Relaxed crystal structures

HfTaIr6 (Fm-3m), relaxed in r2SCAN:
{"group": "Fm-3m", "cell": {"a": 7.837}, "sites": [["Hf", "4a", 0, 0, 0], ["Ta", "4b", 0.5, 0.5, 0.5], ["Ir", "24d", 0, 0.25, 0.25]]}

TaNbRu6 (Fm-3m), relaxed in r2SCAN:
{"group": "Fm-3m", "cell": {"a": 7.743}, "sites": [["Nb", "4a", 0, 0, 0], ["Ta", "4b", 0.5, 0.5, 0.5], ["Ru", "24d", 0, 0.25, 0.25]]}

TaNbRu6 (Fm-3m), relaxed in revTPSS:
{"group": "Fm-3m", "cell": {"a": 7.715}, "sites": [["Nb", "4a", 0, 0, 0], ["Ta", "4b", 0.5, 0.5, 0.5], ["Ru", "24d", 0, 0.25, 0.25]]}

ScReIr6 (Fm-3m), relaxed in r2SCAN:
{"group": "Fm-3m", "cell": {"a": 7.748}, "sites": [["Sc", "4a", 0, 0, 0], ["Re", "4b", 0.5, 0.5, 0.5], ["Ir", "24d", 0, 0.25, 0.25]]}

ScIr6Cu (Fm-3m), relaxed in r2SCAN:
{"group": "Fm-3m", "cell": {"a": 7.726}, "sites": [["Sc", "4a", 0, 0, 0], ["Cu", "4b", 0.5, 0.5, 0.5], ["Ir", "24d", 0, 0.25, 0.25]]}

Cs7Rb (Fm-3m), relaxed in r2SCAN:
{"group": "Fm-3m", "cell": {"a": 15.647}, "sites": [["Rb", "4a", 0, 0, 0], ["Cs", "4b", 0.5, 0.5, 0.5], ["Cs", "24d", 0, 0.25, 0.25]]}

Na7Li (P4/mmm), relaxed in r2SCAN:
{"group": "P4/mmm", "cell": {"a": 3.761, "c": 20.127}, "sites": [["Li", "1a", 0, 0, 0], ["Na", "2h", 0.5, 0.5, 0.1058], ["Na", "2g", 0, 0, 0.2371], ["Na", "2h", 0.5, 0.5, 0.3688], ["Na", "1b", 0, 0, 0.5]]}

Na (Im-3m), no spin, relaxed in r2SCAN:
{"group": "Im-3m", "cell": {"a": 4.223}, "sites": [["Na", "2a", 0, 0, 0]]}

Na7Li (P4/nmm), relaxed in r2SCAN:
{"group": "P4/nmm", "origin": 1, "cell": {"a": 3.728, "c": 40.972}, "sites": [["Li", "2c", 0, 0.5, 0.0186], ["Na", "2c", 0, 0.5, 0.9296], ["Na", "2c", 0, 0.5, 0.136], ["Na", "2c", 0, 0.5, 0.7981], ["Na", "2c", 0, 0.5, 0.2682], ["Na", "2c", 0, 0.5, 0.6655], ["Na", "2c", 0, 0.5, 0.4007], ["Na", "2c", 0, 0.5, 0.5331]]}
